Relaxed surfaces of CaAs2F12 (P-4m2)

Miller indices refer to the conventional cell with roughly a = 5.3 Å, c = 7.5 Å. A slab's termination, or an adsorbate's site, needn't be the most stable one. Unless it was free, the lattice is the bulk crystal's, which may come from another functional.

A (001) slab (4 As, 2 Ca and 24 F atoms), relaxed in r2SCAN+D3(BJ) with the first 12 atoms held:
30
Lattice="5.3096 0 0 0 5.3096 0 0 0 29.6592" pbc="T T F"
F 1.198 1.396 12.827
F 4.112 1.396 12.827
F 1.198 3.913 12.827
F 4.112 3.913 12.827
As 0 2.655 12.956
F 0 2.655 14.641
F 2.655 0 15.019
As 2.655 0 16.704
F 1.396 1.198 16.833
F 3.913 1.198 16.833
F 1.396 4.112 16.833
F 3.913 4.112 16.833
F 2.655 0 7.505
As 2.655 0 9.189
F 1.396 1.198 9.32
F 3.914 1.198 9.32
F 1.396 4.111 9.32
F 3.914 4.111 9.32
F 2.655 0 10.981
Ca 0 0 11.076
F 0 2.655 11.165
F 2.655 0 18.494
Ca 0 0 18.584
F 0 2.655 18.678
F 1.198 1.396 20.339
F 4.111 1.396 20.339
F 1.198 3.914 20.339
F 4.111 3.914 20.339
As 0 2.655 20.47
F 0 2.655 22.154

A (001) slab (6 As, 3 Ca and 36 F atoms), relaxed in r2SCAN+D3(BJ) with the first 17 atoms held:
45
Lattice="5.3096 0 0 0 5.3096 0 0 0 37.1677" pbc="T T F"
F 0 2.655 14.641
F 2.655 0 15.019
As 2.655 0 16.704
F 1.396 1.198 16.833
F 3.913 1.198 16.833
F 1.396 4.112 16.833
F 3.913 4.112 16.833
F 2.655 0 18.495
Ca 0 0 18.584
F 0 2.655 18.673
F 1.198 1.396 20.335
F 4.112 1.396 20.335
F 1.198 3.913 20.335
F 4.112 3.913 20.335
As 0 2.655 20.464
F 0 2.655 22.149
F 2.655 0 22.527
F 2.655 0 7.505
As 2.655 0 9.189
F 1.396 1.198 9.32
F 3.914 1.198 9.32
F 1.396 4.111 9.32
F 3.914 4.111 9.32
F 2.655 0 10.981
Ca 0 0 11.076
F 0 2.655 11.165
F 1.198 1.396 12.827
F 4.112 1.396 12.827
F 1.198 3.913 12.827
F 4.112 3.913 12.827
As 0 2.655 12.956
As 2.655 0 24.212
F 1.396 1.198 24.341
F 3.913 1.198 24.341
F 1.396 4.112 24.341
F 3.913 4.112 24.341
F 2.655 0 26.003
Ca 0 0 26.092
F 0 2.655 26.187
F 1.198 1.396 27.847
F 4.111 1.396 27.847
F 1.198 3.914 27.847
F 4.111 3.914 27.847
As 0 2.655 27.979
F 0 2.655 29.663
